Relaxed structures from a DFT study of HBr adsorbed on bare MgO(100)

They can include metastable forms and reference structures, such as a clean host or a free molecule. Learned potentials proposed many of the starting structures, and made any amorphous part.

A slab (BrHMg48O48), relaxed in r2SCAN+rVV10 with the first 32 atoms held:
98
Lattice="11.8655 0 0 0 11.8655 0 0 0 21" pbc="T T F"
O 1.464 1.476 5
O 4.431 1.476 5
O 7.397 1.476 5
O 10.364 1.476 5
Mg 2.948 2.96 5.04
Mg 5.915 2.96 5.04
Mg 8.881 2.96 5.04
Mg 11.847 2.96 5.04
O 1.464 4.442 5
O 4.431 4.442 5
O 7.397 4.442 5
O 10.364 4.442 5
Mg 2.948 5.926 5.04
Mg 5.915 5.926 5.04
Mg 8.881 5.926 5.04
Mg 11.847 5.926 5.04
O 1.464 7.408 5
O 4.431 7.408 5
O 7.397 7.408 5
O 10.364 7.408 5
Mg 2.948 8.892 5.04
Mg 5.915 8.892 5.04
Mg 8.881 8.892 5.04
Mg 11.847 8.892 5.04
O 1.464 10.375 5
O 4.431 10.375 5
O 7.397 10.375 5
O 10.364 10.375 5
Mg 2.948 11.859 5.04
Mg 5.915 11.859 5.04
Mg 8.881 11.859 5.04
Mg 11.847 11.859 5.04
Mg 1.464 1.476 7.119
Mg 4.431 1.476 7.12
Mg 7.398 1.476 7.12
Mg 10.364 1.476 7.122
O 2.948 2.959 7.121
O 5.914 2.959 7.121
O 8.88 2.96 7.12
O 11.847 2.959 7.122
Mg 1.464 4.442 7.121
Mg 4.431 4.443 7.12
Mg 7.398 4.442 7.121
Mg 10.364 4.443 7.12
O 2.948 5.926 7.12
O 5.915 5.926 7.12
O 8.88 5.926 7.12
O 11.847 5.926 7.121
Mg 1.464 7.409 7.121
Mg 4.431 7.409 7.12
Mg 7.397 7.409 7.12
Mg 10.364 7.409 7.121
O 2.948 8.892 7.12
O 5.915 8.892 7.12
O 8.88 8.892 7.12
O 11.847 8.892 7.121
Mg 1.464 10.376 7.121
Mg 4.431 10.375 7.119
Mg 7.398 10.375 7.12
Mg 10.364 10.375 7.12
O 2.948 11.859 7.121
O 5.914 11.858 7.121
O 8.88 11.858 7.12
O 11.847 11.858 7.122
O 1.467 1.476 9.239
O 4.431 1.476 9.241
O 7.397 1.476 9.241
O 10.363 1.476 9.235
Mg 2.953 2.965 9.201
Mg 5.915 2.959 9.201
Mg 8.881 2.959 9.201
Mg 11.841 2.965 9.207
O 1.465 4.442 9.239
O 4.432 4.443 9.241
O 7.397 4.442 9.242
O 10.362 4.444 9.241
Mg 2.948 5.926 9.201
Mg 5.914 5.926 9.201
Mg 8.881 5.926 9.201
Mg 11.847 5.926 9.202
O 1.465 7.409 9.241
O 4.431 7.409 9.241
O 7.397 7.409 9.242
O 10.364 7.409 9.242
Mg 2.948 8.892 9.201
Mg 5.914 8.892 9.201
Mg 8.881 8.892 9.201
Mg 11.847 8.892 9.202
O 1.465 10.376 9.239
O 4.432 10.374 9.24
O 7.397 10.375 9.241
O 10.362 10.374 9.241
Mg 2.953 11.853 9.201
Mg 5.915 11.858 9.201
Mg 8.881 11.859 9.201
Mg 11.841 11.853 9.207
Br 1.14 1.471 12.108
H 0.902 1.468 13.521

A slab (BrHMg48O48), relaxed in r2SCAN+rVV10 with the first 32 atoms held:
98
Lattice="11.8655 0 0 0 11.8655 0 0 0 21" pbc="T T F"
O 1.464 1.476 5
O 4.431 1.476 5
O 7.397 1.476 5
O 10.364 1.476 5
Mg 2.948 2.96 5.04
Mg 5.915 2.96 5.04
Mg 8.881 2.96 5.04
Mg 11.847 2.96 5.04
O 1.464 4.442 5
O 4.431 4.442 5
O 7.397 4.442 5
O 10.364 4.442 5
Mg 2.948 5.926 5.04
Mg 5.915 5.926 5.04
Mg 8.881 5.926 5.04
Mg 11.847 5.926 5.04
O 1.464 7.408 5
O 4.431 7.408 5
O 7.397 7.408 5
O 10.364 7.408 5
Mg 2.948 8.892 5.04
Mg 5.915 8.892 5.04
Mg 8.881 8.892 5.04
Mg 11.847 8.892 5.04
O 1.464 10.375 5
O 4.431 10.375 5
O 7.397 10.375 5
O 10.364 10.375 5
Mg 2.948 11.859 5.04
Mg 5.915 11.859 5.04
Mg 8.881 11.859 5.04
Mg 11.847 11.859 5.04
O 2.941 0.009 7.137
O 11.859 0.005 7.149
Mg 1.454 1.466 7.083
Mg 4.434 1.475 7.125
Mg 7.401 1.475 7.116
Mg 10.369 1.465 7.135
O 2.938 2.949 7.136
O 5.911 2.96 7.12
O 8.88 2.963 7.114
O 11.863 2.952 7.138
Mg 1.463 4.446 7.125
Mg 7.399 4.444 7.119
Mg 10.356 4.448 7.114
Mg 4.44 4.452 7.112
O 2.949 5.922 7.12
O 5.915 5.926 7.117
O 8.879 5.926 7.116
O 11.848 5.922 7.119
Mg 1.464 7.412 7.116
Mg 4.433 7.411 7.119
Mg 7.399 7.41 7.117
Mg 10.362 7.412 7.12
O 2.952 8.892 7.114
O 5.915 8.89 7.116
O 8.877 8.888 7.115
O 11.845 8.889 7.117
Mg 1.454 10.38 7.134
Mg 4.437 10.367 7.113
Mg 7.4 10.373 7.12
Mg 10.364 10.376 7.127
O 5.911 11.859 7.119
O 8.878 11.856 7.117
O 4.428 1.476 9.242
O 7.396 1.476 9.232
O 10.362 1.489 9.202
Mg 3.019 3.03 9.198
Mg 5.932 2.959 9.203
Mg 8.873 2.956 9.201
Mg 11.776 3.02 9.212
O 1.466 4.44 9.242
O 7.398 4.442 9.234
O 4.446 4.457 9.234
O 10.352 4.458 9.23
Mg 2.948 5.943 9.203
Mg 5.92 5.931 9.202
Mg 8.878 5.929 9.202
Mg 11.845 5.94 9.203
O 1.465 7.407 9.232
O 4.431 7.409 9.234
O 7.396 7.408 9.235
O 10.364 7.404 9.233
Mg 2.945 8.884 9.201
Mg 5.918 8.89 9.202
Mg 8.876 8.887 9.204
Mg 11.847 8.882 9.207
O 10.334 10.345 9.222
O 1.478 10.373 9.202
O 4.446 10.363 9.23
O 7.393 10.375 9.233
Mg 3.008 11.787 9.211
Mg 5.928 11.856 9.203
Mg 8.871 11.858 9.208
O 1.535 1.546 9.322
Mg 11.754 11.766 9.369
H 1.351 1.362 10.293
Br 0.457 0.469 11.924
